Relaxed structures: Cmc21 Ca3Ti2O7(100) on F-43m GaAs(110)

3 cells of Ca3Ti2O7(100) on 4 of GaAs(110), with [011] along [1-10]; the film is strained by +4.3% and −1.7% in the plane and −0.9% along its normal. The learned potential PET-MAD placed the film on the substrate, for up to three pairs of terminations. DFT then relaxed up to 6 Å on each side of the interface, with the rest of the substrate held and the rest of the film rigid, and the same atoms of each slab alone.

The interface (48 As, 36 Ca, 48 Ga, 84 O and 24 Ti atoms), relaxed in r2SCAN+rVV10:
240
Lattice="-7.9899 0 0 -3.9949 -11.2994 0 0 0 56" pbc="T T F"
As -7.998 -10.071 7.061
As -4.003 -10.071 7.061
As -7.998 -4.421 7.061
As -4.003 -4.421 7.061
Ga -9.995 -8.879 7.73
Ga -6 -8.879 7.73
Ga -6 -3.229 7.73
Ga -2.005 -3.229 7.73
Ga -7.991 -11.285 9.215
Ga -3.996 -11.285 9.215
Ga -7.991 -5.635 9.215
Ga -3.996 -5.635 9.215
As -9.99 -7.053 9.315
As -5.995 -7.053 9.315
As -5.995 -1.403 9.315
As -2 -1.403 9.315
As -7.991 -9.912 11.28
As -3.996 -9.912 11.28
Ga -9.988 -8.489 11.312
Ga -5.992 -8.489 11.312
As -7.991 -4.263 11.28
As -3.996 -4.263 11.28
Ga -5.992 -2.839 11.312
Ga -1.998 -2.839 11.312
As -9.987 -7.062 13.294
As -5.992 -7.062 13.294
Ga -7.99 -5.65 13.294
Ga -3.995 -5.65 13.294
As -5.992 -1.412 13.294
As -1.998 -1.412 13.294
Ga -3.995 0 13.294
Ga 0 0 13.294
As -7.99 -9.887 15.291
As -3.995 -9.887 15.291
Ga -9.987 -8.475 15.291
Ga -5.992 -8.475 15.291
As -7.99 -4.237 15.291
As -3.995 -4.237 15.291
Ga -5.992 -2.825 15.291
Ga -1.998 -2.825 15.291
As -9.987 -7.062 17.289
As -5.992 -7.062 17.289
Ga -7.99 -5.65 17.289
Ga -3.995 -5.65 17.289
As -5.992 -1.412 17.289
As -1.998 -1.412 17.289
Ga -3.995 0 17.289
Ga 0 0 17.289
As -7.99 -9.887 19.286
As -3.995 -9.887 19.286
Ga -9.987 -8.475 19.286
Ga -5.992 -8.475 19.286
As -7.99 -4.237 19.286
As -3.995 -4.237 19.286
Ga -5.992 -2.825 19.286
Ga -1.998 -2.825 19.286
As -9.987 -7.062 21.284
As -5.992 -7.062 21.284
Ga -7.99 -5.65 21.284
Ga -3.995 -5.65 21.284
As -5.992 -1.412 21.284
As -1.998 -1.412 21.284
Ga -3.995 0 21.284
Ga 0 0 21.284
As -7.99 -9.887 23.281
As -3.995 -9.887 23.281
Ga -9.987 -8.475 23.281
Ga -5.992 -8.475 23.281
As -7.99 -4.237 23.281
As -3.995 -4.237 23.281
Ga -5.992 -2.825 23.281
Ga -1.998 -2.825 23.281
As -9.991 -7.034 25.246
As -5.989 -7.023 25.247
Ga -7.993 -0.027 25.245
Ga -3.989 -0.038 25.23
Ga -7.995 -5.617 25.343
As -5.991 -1.448 25.283
As -1.998 -1.445 25.284
Ga -3.991 -5.604 25.364
As -7.967 -9.851 27.179
As -4.012 -9.83 27.201
Ga -9.971 -8.46 27.205
Ga -5.977 -2.934 27.244
Ga -6.004 -8.387 27.252
Ga -2.023 -2.901 27.262
As -8.012 -4.281 27.432
As -3.981 -4.339 27.51
Ga -7.989 -0.373 28.716
Ga -3.987 -0.347 28.747
As -9.901 -7.324 29.284
As -6.062 -7.117 29.276
As -5.981 -1.568 29.303
As -1.994 -1.558 29.377
Ga -8.074 -5.75 29.531
Ga -3.936 -6.042 29.6
O -8.188 -5.034 31.275
O -3.741 -5.63 31.475
Ca -2.185 -3.867 31.805
Ca -6.329 -3.725 31.83
O -7.706 -9.722 31.874
O -4.224 -9.171 31.855
O -7.709 -1.905 31.876
O -4.245 -1.428 31.908
Ca -6.255 -7.904 31.956
Ca -6.197 -0.152 31.979
Ca -2.282 -0.144 32.037
Ca -10.358 -7.637 32.056
O -8.332 -7.482 33.219
O -6.066 -5.947 33.267
O -4.437 -3.742 33.337
O -2.051 -2.221 33.431
O -4.459 -11.281 33.54
O -10.033 -9.689 33.475
Ti -8.158 -9.467 33.631
Ti -4.281 -5.596 33.606
Ti -8.178 -1.892 33.626
Ti -4.199 -9.41 33.66
Ti -8.142 -5.648 33.679
O -1.997 -5.325 33.725
Ti -4.191 -1.83 33.669
O -7.671 -3.784 33.842
O -3.759 -7.442 33.886
O -6.039 -9.087 33.989
O -6.038 -1.534 33.997
O -7.708 -11.271 34.095
Ca -10.057 -7.446 35.549
O -7.909 -5.991 35.482
O -4.451 -5.392 35.492
Ca -2.029 -3.59 35.529
Ca -6.006 -3.498 35.547
Ca -9.986 -11.108 35.587
Ca -5.945 -11.142 35.598
O -3.814 -9.673 35.609
O -8.386 -9.082 35.591
Ca -6.034 -7.413 35.577
O -3.874 -2.269 35.604
O -8.396 -1.699 35.601
O -7.74 -11.273 37.163
O -6.04 -9.114 37.185
O -3.745 -7.507 37.163
O -2.045 -5.347 37.185
O -7.74 -3.74 37.163
O -6.04 -1.581 37.185
Ti -8.195 -9.417 37.501
Ti -4.202 -9.376 37.467
Ti -4.2 -5.651 37.501
Ti -8.197 -5.61 37.467
Ti -8.195 -1.884 37.501
Ti -4.202 -1.843 37.467
O -10.035 -9.691 37.716
O -6.04 -5.925 37.716
O -2.045 -2.158 37.716
O -4.368 -11.277 37.759
O -8.363 -7.511 37.759
O -4.368 -3.744 37.759
Ca -6.242 -7.712 39.182
Ca -10.305 -7.617 39.154
Ca -6.31 -3.85 39.154
Ca -2.247 -3.946 39.182
Ca -6.242 -0.179 39.182
Ca -2.315 -0.084 39.154
O -7.72 -9.579 39.374
O -4.277 -9.041 39.36
O -3.725 -5.812 39.374
O -8.272 -5.275 39.36
O -7.72 -2.046 39.374
O -4.277 -1.508 39.36
O -10.271 -10.927 41.382
O -9.715 -7.696 41.368
O -6.276 -7.16 41.382
O -5.721 -3.929 41.368
O -2.281 -3.394 41.382
O -1.726 -0.163 41.368
Ca -4.245 -9.595 41.56
Ca -8.307 -9.5 41.587
Ca -8.239 -5.829 41.56
Ca -4.312 -5.733 41.587
Ca -4.245 -2.062 41.56
Ca -8.307 -1.967 41.587
O -6.366 -9.394 42.984
O -4.042 -7.808 43.024
O -2.371 -5.627 42.984
O -8.037 -4.042 43.024
O -6.366 -1.861 42.984
O -4.042 -0.276 43.024
Ti -10.195 -7.534 43.24
Ti -6.2 -3.767 43.24
Ti -2.205 -0.001 43.24
Ti -10.195 -11.258 43.275
Ti -6.2 -7.492 43.275
Ti -2.206 -3.725 43.275
O -4.04 -10.993 43.559
O -9.734 -9.389 43.578
O -8.035 -7.227 43.559
O -5.739 -5.623 43.578
O -4.04 -3.461 43.559
O -1.744 -1.857 43.578
O -6.416 -11.042 45.169
Ca -4.04 -9.25 45.154
Ca -7.985 -9.236 45.151
O -5.875 -7.866 45.165
O -10.411 -7.275 45.169
Ca -8.035 -5.484 45.154
Ca -3.99 -5.47 45.151
O -1.88 -4.099 45.165
O -6.416 -3.509 45.169
Ca -7.985 -1.703 45.151
Ca -4.04 -1.718 45.154
O -5.875 -0.333 45.165
O -4.032 -10.952 46.806
O -9.681 -9.382 46.769
O -8.027 -7.185 46.806
O -5.686 -5.616 46.769
O -4.032 -3.419 46.806
O -1.691 -1.849 46.769
Ti -10.191 -11.271 47.093
Ti -10.21 -7.547 47.12
Ti -6.196 -7.505 47.093
Ti -6.215 -3.78 47.12
Ti -2.201 -3.738 47.093
Ti -2.221 -0.014 47.12
O -4.051 -7.847 47.347
O -8.046 -4.08 47.347
O -4.051 -0.314 47.347
O -6.403 -9.394 47.371
O -2.408 -5.628 47.371
O -6.403 -1.861 47.371
Ca -4.246 -9.669 48.742
Ca -8.372 -9.483 48.683
Ca -8.241 -5.902 48.742
Ca -4.377 -5.717 48.683
Ca -4.246 -2.136 48.742
Ca -8.372 -1.951 48.683
O -10.244 -10.9 48.934
O -9.694 -7.676 48.938
O -6.25 -7.133 48.934
O -5.699 -3.909 48.938
O -2.255 -3.367 48.934
O -1.704 -0.143 48.938

The strained slab of Cmc21 Ca3Ti2O7(100) alone (36 Ca, 84 O and 24 Ti atoms), relaxed in r2SCAN+rVV10:
144
Lattice="-7.9899 0 0 -3.9949 -11.2994 0 0 0 30.24" pbc="T T F"
O -7.691 -9.575 6.553
O -4.262 -9.024 6.556
O -3.698 -5.808 6.553
O -8.258 -5.257 6.556
O -7.691 -2.041 6.553
O -4.262 -1.491 6.556
Ca -6.241 -7.805 6.745
Ca -2.248 -4.038 6.745
Ca -6.242 -0.271 6.746
Ca -10.379 -7.625 6.805
Ca -6.384 -3.859 6.804
Ca -2.389 -0.093 6.804
O -4.43 -11.294 8.119
O -10.051 -9.757 8.141
O -8.425 -7.527 8.118
O -6.057 -5.991 8.141
O -4.43 -3.761 8.118
O -2.062 -2.225 8.141
Ti -8.215 -9.445 8.37
Ti -4.202 -9.407 8.397
Ti -4.221 -5.679 8.371
Ti -8.197 -5.641 8.396
Ti -8.216 -1.913 8.37
Ti -4.202 -1.874 8.397
O -7.685 -11.281 8.724
O -6.031 -9.076 8.693
O -3.69 -7.514 8.724
O -2.037 -5.31 8.693
O -7.685 -3.748 8.724
O -6.032 -1.543 8.694
Ca -10.019 -11.137 10.337
Ca -5.986 -11.124 10.337
O -3.877 -9.765 10.321
O -8.418 -9.171 10.315
Ca -9.981 -7.357 10.337
Ca -6.026 -7.371 10.337
O -7.873 -5.998 10.32
O -4.424 -5.406 10.315
Ca -5.986 -3.591 10.338
Ca -2.03 -3.605 10.337
O -3.877 -2.232 10.321
O -8.419 -1.639 10.315
O -7.742 -11.286 11.912
O -6.042 -9.127 11.934
O -3.747 -7.52 11.912
O -2.047 -5.36 11.934
O -7.742 -3.753 11.912
O -6.042 -1.594 11.934
Ti -8.197 -9.43 12.249
Ti -4.204 -9.389 12.215
Ti -4.202 -5.664 12.249
Ti -8.199 -5.623 12.215
Ti -8.197 -1.897 12.249
Ti -4.204 -1.857 12.215
O -4.37 -11.29 12.508
O -10.037 -9.704 12.465
O -8.365 -7.524 12.508
O -6.042 -5.938 12.465
O -4.37 -3.757 12.508
O -2.047 -2.171 12.465
Ca -6.244 -7.725 13.931
Ca -10.306 -7.63 13.903
Ca -2.249 -3.959 13.931
Ca -6.311 -3.863 13.903
Ca -6.244 -0.192 13.931
Ca -2.316 -0.097 13.903
O -7.722 -9.592 14.123
O -4.279 -9.054 14.108
O -3.727 -5.825 14.123
O -8.274 -5.288 14.108
O -7.722 -2.059 14.123
O -4.279 -1.522 14.108
O -10.273 -10.94 16.131
O -9.717 -7.709 16.117
O -6.278 -7.173 16.131
O -5.722 -3.942 16.117
O -2.283 -3.407 16.131
O -1.727 -0.176 16.117
Ca -4.246 -9.608 16.308
Ca -8.309 -9.513 16.336
Ca -8.241 -5.842 16.308
Ca -4.314 -5.746 16.336
Ca -4.246 -2.075 16.308
Ca -8.309 -1.98 16.336
O -6.368 -9.407 17.732
O -2.373 -5.64 17.732
O -6.368 -1.874 17.732
O -4.044 -7.821 17.772
O -8.039 -4.055 17.772
O -4.044 -0.288 17.772
Ti -10.197 -11.271 18.024
Ti -10.197 -7.547 17.989
Ti -6.202 -7.505 18.024
Ti -6.202 -3.78 17.989
Ti -2.207 -3.738 18.024
Ti -2.207 -0.014 17.989
O -4.042 -11.007 18.307
O -9.736 -9.402 18.327
O -8.037 -7.24 18.307
O -5.741 -5.636 18.327
O -4.042 -3.474 18.307
O -1.746 -1.869 18.327
O -6.418 -11.055 19.918
Ca -4.041 -9.263 19.902
Ca -7.987 -9.249 19.9
O -5.877 -7.879 19.913
O -10.412 -7.288 19.918
Ca -8.037 -5.497 19.902
Ca -3.992 -5.483 19.9
O -1.882 -4.112 19.913
O -6.418 -3.522 19.918
Ca -7.987 -1.716 19.9
Ca -4.042 -1.73 19.902
O -5.877 -0.346 19.913
O -9.682 -9.395 21.517
O -5.688 -5.629 21.517
O -1.693 -1.862 21.517
O -4.033 -10.965 21.555
O -8.028 -7.198 21.555
O -4.033 -3.432 21.555
Ti -10.193 -11.284 21.842
Ti -6.198 -7.518 21.842
Ti -2.203 -3.751 21.842
Ti -10.212 -7.56 21.868
Ti -6.217 -3.793 21.868
Ti -2.222 -0.027 21.868
O -6.405 -9.407 22.119
O -4.053 -7.86 22.095
O -2.41 -5.641 22.119
O -8.048 -4.093 22.095
O -6.405 -1.874 22.119
O -4.053 -0.327 22.095
Ca -8.374 -9.496 23.431
Ca -4.379 -5.73 23.431
Ca -8.374 -1.964 23.431
Ca -4.248 -9.682 23.491
Ca -8.243 -5.915 23.491
Ca -4.248 -2.149 23.491
O -10.246 -10.913 23.683
O -9.695 -7.689 23.687
O -6.251 -7.146 23.683
O -5.7 -3.922 23.687
O -2.256 -3.38 23.683
O -1.706 -0.156 23.687
